Relaxed structures: Fm-3m TiC(100) on P-3m1 HfTe2(0001)

15 cells of TiC(100) on 10 of HfTe2(0001), with [01-3] along [1-100]; the film is strained by +0.4% and −3.4% in the plane and +0.9% along its normal. The learned potential PET-MAD placed the film on the substrate, for up to three pairs of terminations. DFT then relaxed up to 6 Å on each side of the interface, with the rest of the substrate held and the rest of the film rigid, and the same atoms of each slab alone.

The interface (90 C, 20 Hf, 40 Te and 90 Ti atoms), relaxed in r2SCAN+rVV10:
240
Lattice="0 6.8659 0 -19.8203 0 0 0 0 38.4" pbc="T T F"
Te -17.841 1.141 7.071
Te -13.877 1.141 7.071
Te -9.913 1.141 7.071
Te -5.949 1.141 7.071
Te -1.985 1.141 7.071
Te -15.859 4.574 7.071
Te -11.895 4.574 7.071
Te -7.931 4.574 7.071
Te -3.967 4.574 7.071
Te -0.003 4.574 7.071
Hf -17.842 3.424 8.826
Hf -13.878 3.424 8.826
Hf -9.914 3.424 8.826
Hf -5.95 3.424 8.826
Hf -1.986 3.424 8.826
Hf -15.86 6.857 8.826
Hf -11.896 6.857 8.826
Hf -7.932 6.857 8.826
Hf -3.968 6.857 8.826
Hf -0.004 6.857 8.826
Te -15.86 2.288 10.573
Te -11.896 2.288 10.573
Te -7.932 2.288 10.573
Te -3.968 2.288 10.573
Te -0.004 2.288 10.573
Te -17.842 5.721 10.573
Te -13.878 5.721 10.573
Te -9.914 5.721 10.573
Te -5.95 5.721 10.573
Te -1.986 5.721 10.573
Te -1.975 1.115 13.802
Te -17.836 1.17 13.786
Te -13.885 1.178 13.796
Te -9.931 1.179 13.826
Te -5.925 1.152 13.845
Te -19.802 4.573 13.795
Te -15.88 4.598 13.781
Te -11.897 4.636 13.815
Te -7.929 4.585 13.84
Te -3.953 4.569 13.824
Hf -15.866 0.023 15.517
Hf -7.937 0.014 15.545
Hf -1.95 3.401 15.528
Hf -13.898 3.474 15.511
Hf -19.793 6.851 15.532
Hf -11.922 0.047 15.573
Hf -17.83 3.44 15.559
Hf -5.927 3.422 15.589
Hf -9.931 3.466 15.567
Hf -3.928 6.836 15.586
Te -19.792 2.248 17.284
Te -15.857 2.301 17.303
Te -11.944 2.349 17.29
Te -7.957 2.281 17.303
Te -3.903 2.276 17.306
Te -17.81 5.742 17.295
Te -13.927 5.728 17.292
Te -5.939 5.715 17.28
Te -1.923 5.666 17.308
Te -9.944 5.77 17.313
C -15.24 0.295 20.432
C -2.05 0.326 20.45
C -17.897 1.676 20.429
C -13.911 3.038 20.438
C -16.567 4.419 20.428
C -19.228 5.8 20.442
C -12.582 5.782 20.45
C -8.627 0.292 20.469
Ti -13.254 0.981 20.548
Ti -0.06 1.005 20.526
C -11.262 1.652 20.464
C -4.696 1.671 20.479
Ti -15.904 2.357 20.484
Ti -2.712 2.367 20.538
C -7.31 3.058 20.484
C -0.731 3.067 20.453
Ti -18.558 3.738 20.539
Ti -11.934 3.714 20.542
C -9.948 4.395 20.466
C -3.375 4.431 20.455
Ti -14.574 5.11 20.506
Ti -1.387 5.122 20.512
C -6.003 5.798 20.496
Ti -17.236 6.472 20.505
Ti -10.608 6.464 20.53
Ti -6.661 0.987 20.578
Ti -9.287 2.354 20.554
Ti -5.342 3.739 20.574
Ti -7.975 5.104 20.581
Ti -4.026 6.486 20.57
Ti -15.251 0.299 22.648
C -13.265 0.982 22.631
C -0.052 0.993 22.627
Ti -17.886 1.674 22.648
C -15.908 2.359 22.62
C -9.3 2.354 22.649
C -2.696 2.367 22.64
C -18.55 3.736 22.624
C -11.944 3.727 22.636
Ti -16.565 4.419 22.646
C -14.586 5.103 22.622
C -1.375 5.114 22.633
C -17.23 6.481 22.618
C -10.621 6.472 22.642
Ti -8.644 0.298 22.682
Ti -2.031 0.306 22.666
C -6.66 0.989 22.66
Ti -11.281 1.666 22.673
Ti -4.675 1.677 22.686
Ti -13.931 3.045 22.653
Ti -7.32 3.046 22.691
Ti -0.715 3.054 22.662
C -5.335 3.735 22.657
Ti -9.964 4.415 22.677
Ti -3.351 4.424 22.673
C -7.981 5.105 22.658
Ti -19.213 5.799 22.654
Ti -12.604 5.786 22.662
Ti -5.997 5.795 22.696
C -4.014 6.483 22.65
C -15.248 0.299 24.807
C -8.642 0.299 24.824
C -2.031 0.304 24.816
Ti -13.269 0.985 24.825
Ti -6.659 0.987 24.837
Ti -0.048 0.99 24.823
C -17.889 1.675 24.807
C -11.286 1.671 24.816
C -4.674 1.675 24.823
Ti -15.909 2.36 24.817
Ti -9.304 2.359 24.834
Ti -2.691 2.362 24.83
C -13.928 3.045 24.81
C -7.32 3.047 24.825
C -0.71 3.05 24.811
Ti -18.548 3.735 24.822
Ti -11.948 3.73 24.827
Ti -5.334 3.735 24.836
C -16.569 4.42 24.806
C -9.964 4.417 24.82
C -3.352 4.423 24.82
Ti -14.589 5.106 24.82
Ti -7.983 5.106 24.838
Ti -1.369 5.109 24.824
C -19.209 5.795 24.809
C -12.607 5.791 24.812
C -5.997 5.794 24.825
Ti -17.229 6.479 24.819
Ti -10.626 6.477 24.829
Ti -4.011 6.481 24.835
Ti -15.248 0.302 26.994
Ti -8.641 0.302 26.994
Ti -2.034 0.302 26.994
C -13.264 0.986 27.005
C -6.657 0.986 27.005
C -0.051 0.986 27.005
Ti -17.89 1.675 26.994
Ti -11.284 1.675 26.994
Ti -4.677 1.675 26.994
C -15.907 2.359 27.005
C -9.3 2.359 27.005
C -2.693 2.359 27.005
Ti -13.927 3.048 26.994
Ti -7.32 3.048 26.994
Ti -0.713 3.048 26.994
C -18.55 3.732 27.005
C -11.943 3.732 27.005
C -5.336 3.732 27.005
Ti -16.569 4.421 26.994
Ti -9.962 4.421 26.994
Ti -3.356 4.421 26.994
C -14.586 5.105 27.005
C -7.979 5.105 27.005
C -1.372 5.105 27.005
Ti -19.212 5.794 26.994
Ti -12.605 5.794 26.994
Ti -5.998 5.794 26.994
C -17.228 6.479 27.005
C -10.621 6.479 27.005
C -4.015 6.479 27.005
C -15.248 0.3 29.174
C -8.641 0.3 29.174
C -2.035 0.3 29.174
Ti -13.265 0.989 29.154
Ti -6.658 0.989 29.154
Ti -0.051 0.989 29.154
C -17.891 1.673 29.174
C -11.284 1.673 29.174
C -4.677 1.673 29.174
Ti -15.907 2.362 29.154
Ti -9.3 2.362 29.154
Ti -2.694 2.362 29.154
C -13.927 3.046 29.174
C -7.32 3.046 29.174
C -0.713 3.046 29.174
Ti -18.55 3.735 29.154
Ti -11.943 3.735 29.154
Ti -5.336 3.735 29.154
C -16.57 4.42 29.174
C -9.963 4.42 29.174
C -3.356 4.42 29.174
Ti -14.586 5.108 29.154
Ti -7.979 5.108 29.154
Ti -1.372 5.108 29.154
C -19.212 5.793 29.174
C -12.605 5.793 29.174
C -5.999 5.793 29.174
Ti -17.229 6.482 29.154
Ti -10.622 6.482 29.154
Ti -4.015 6.482 29.154
Ti -15.247 0.302 31.262
Ti -8.64 0.302 31.262
Ti -2.034 0.302 31.262
Ti -17.89 1.675 31.262
Ti -11.283 1.675 31.262
Ti -4.676 1.675 31.262
Ti -13.926 3.048 31.262
Ti -7.319 3.048 31.262
Ti -0.712 3.048 31.262
Ti -16.569 4.421 31.262
Ti -9.962 4.421 31.262
Ti -3.355 4.421 31.262
Ti -19.211 5.795 31.262
Ti -12.605 5.795 31.262
Ti -5.998 5.795 31.262
C -13.264 0.988 31.369
C -6.658 0.988 31.369
C -0.051 0.988 31.369
C -15.907 2.361 31.369
C -9.3 2.361 31.369
C -2.694 2.361 31.369
C -18.55 3.735 31.369
C -11.943 3.735 31.369
C -5.336 3.735 31.369
C -14.586 5.108 31.369
C -7.979 5.108 31.369
C -1.372 5.108 31.369
C -17.229 6.481 31.369
C -10.622 6.481 31.369
C -4.015 6.481 31.369

The strained slab of Fm-3m TiC(100) alone (90 C and 90 Ti atoms), relaxed in r2SCAN+rVV10:
180
Lattice="0 6.8659 0 -19.8203 0 0 0 0 24" pbc="T T F"
C -15.247 0.3 6.533
C -8.64 0.3 6.533
C -2.033 0.3 6.533
C -17.89 1.674 6.533
C -11.283 1.674 6.533
C -4.676 1.674 6.533
C -13.925 3.047 6.533
C -7.319 3.047 6.533
C -0.712 3.047 6.533
C -16.568 4.42 6.533
C -9.961 4.42 6.533
C -3.355 4.42 6.533
C -19.211 5.793 6.533
C -12.604 5.793 6.533
C -5.997 5.793 6.533
Ti -13.265 0.987 6.636
Ti -6.658 0.987 6.636
Ti -0.051 0.987 6.636
Ti -15.908 2.36 6.636
Ti -9.301 2.36 6.636
Ti -2.694 2.36 6.636
Ti -18.55 3.733 6.636
Ti -11.944 3.733 6.636
Ti -5.337 3.733 6.636
Ti -14.586 5.107 6.636
Ti -7.979 5.107 6.636
Ti -1.373 5.106 6.636
Ti -17.229 6.48 6.636
Ti -10.622 6.48 6.636
Ti -4.015 6.48 6.636
C -13.265 0.987 8.728
C -6.658 0.987 8.728
C -0.051 0.987 8.728
C -15.908 2.36 8.728
C -9.301 2.36 8.728
C -2.694 2.36 8.728
C -18.55 3.733 8.728
C -11.943 3.733 8.728
C -5.337 3.733 8.728
C -14.586 5.106 8.728
C -7.979 5.106 8.728
C -1.373 5.106 8.728
C -17.229 6.479 8.728
C -10.622 6.479 8.728
C -4.015 6.479 8.728
Ti -15.247 0.3 8.76
Ti -8.64 0.3 8.76
Ti -2.033 0.3 8.76
Ti -17.89 1.673 8.76
Ti -11.283 1.673 8.76
Ti -4.676 1.673 8.76
Ti -13.925 3.047 8.76
Ti -7.319 3.047 8.76
Ti -0.712 3.047 8.76
Ti -16.568 4.42 8.76
Ti -9.961 4.42 8.76
Ti -3.355 4.42 8.76
Ti -19.211 5.793 8.76
Ti -12.604 5.793 8.76
Ti -5.997 5.793 8.76
C -15.247 0.3 10.903
C -8.64 0.3 10.903
C -2.033 0.3 10.903
Ti -13.265 0.986 10.92
Ti -6.658 0.986 10.92
Ti -0.051 0.986 10.92
C -17.889 1.673 10.903
C -11.283 1.673 10.903
C -4.676 1.673 10.903
Ti -15.908 2.36 10.92
Ti -9.301 2.36 10.92
Ti -2.694 2.36 10.92
C -13.925 3.046 10.903
C -7.319 3.046 10.903
C -0.712 3.046 10.903
Ti -18.55 3.733 10.92
Ti -11.943 3.733 10.92
Ti -5.337 3.733 10.92
C -16.568 4.419 10.903
C -9.961 4.419 10.903
C -3.354 4.419 10.903
Ti -14.586 5.106 10.92
Ti -7.979 5.106 10.92
Ti -1.373 5.106 10.92
C -19.211 5.792 10.903
C -12.604 5.793 10.903
C -5.997 5.792 10.903
Ti -17.229 6.479 10.92
Ti -10.622 6.479 10.92
Ti -4.015 6.479 10.92
Ti -15.247 0.3 13.083
Ti -8.64 0.3 13.083
Ti -2.034 0.3 13.083
C -13.264 0.985 13.094
C -6.657 0.985 13.094
C -0.05 0.985 13.094
Ti -17.89 1.674 13.083
Ti -11.283 1.674 13.083
Ti -4.676 1.674 13.083
C -15.906 2.358 13.094
C -9.3 2.358 13.094
C -2.693 2.358 13.094
Ti -13.926 3.047 13.083
Ti -7.319 3.047 13.083
Ti -0.712 3.047 13.083
C -18.549 3.731 13.094
C -11.942 3.731 13.094
C -5.335 3.731 13.094
Ti -16.569 4.42 13.083
Ti -9.962 4.42 13.083
Ti -3.355 4.42 13.083
C -14.585 5.104 13.094
C -7.978 5.104 13.094
C -1.371 5.104 13.094
Ti -19.211 5.793 13.083
Ti -12.604 5.793 13.083
Ti -5.998 5.793 13.083
C -17.228 6.478 13.094
C -10.621 6.478 13.094
C -4.014 6.478 13.094
Ti -13.264 0.988 15.243
Ti -6.657 0.988 15.243
Ti -0.05 0.988 15.243
Ti -15.907 2.361 15.243
Ti -9.3 2.361 15.243
Ti -2.693 2.361 15.243
Ti -18.549 3.734 15.243
Ti -11.943 3.734 15.243
Ti -5.336 3.734 15.243
Ti -14.585 5.107 15.243
Ti -7.979 5.107 15.243
Ti -1.372 5.107 15.243
Ti -17.228 6.481 15.243
Ti -10.621 6.481 15.243
Ti -4.014 6.481 15.243
C -15.247 0.299 15.263
C -8.641 0.299 15.263
C -2.034 0.299 15.263
C -17.89 1.672 15.263
C -11.283 1.672 15.263
C -4.677 1.672 15.263
C -13.926 3.045 15.263
C -7.319 3.045 15.263
C -0.713 3.045 15.263
C -16.569 4.418 15.263
C -9.962 4.418 15.263
C -3.355 4.418 15.263
C -19.212 5.792 15.263
C -12.605 5.792 15.263
C -5.998 5.792 15.263
Ti -15.247 0.301 17.352
Ti -8.64 0.301 17.352
Ti -2.033 0.301 17.352
Ti -17.889 1.674 17.352
Ti -11.283 1.674 17.352
Ti -4.676 1.674 17.352
Ti -13.925 3.047 17.352
Ti -7.319 3.047 17.352
Ti -0.712 3.047 17.352
Ti -16.568 4.42 17.352
Ti -9.961 4.42 17.352
Ti -3.354 4.42 17.352
Ti -19.211 5.793 17.352
Ti -12.604 5.793 17.352
Ti -5.997 5.793 17.352
C -13.264 0.987 17.458
C -6.657 0.987 17.458
C -0.05 0.987 17.458
C -15.906 2.36 17.458
C -9.3 2.36 17.458
C -2.693 2.36 17.458
C -18.549 3.733 17.458
C -11.943 3.733 17.458
C -5.336 3.733 17.458
C -14.585 5.106 17.458
C -7.978 5.106 17.458
C -1.372 5.106 17.458
C -17.228 6.48 17.458
C -10.621 6.48 17.458
C -4.014 6.48 17.458
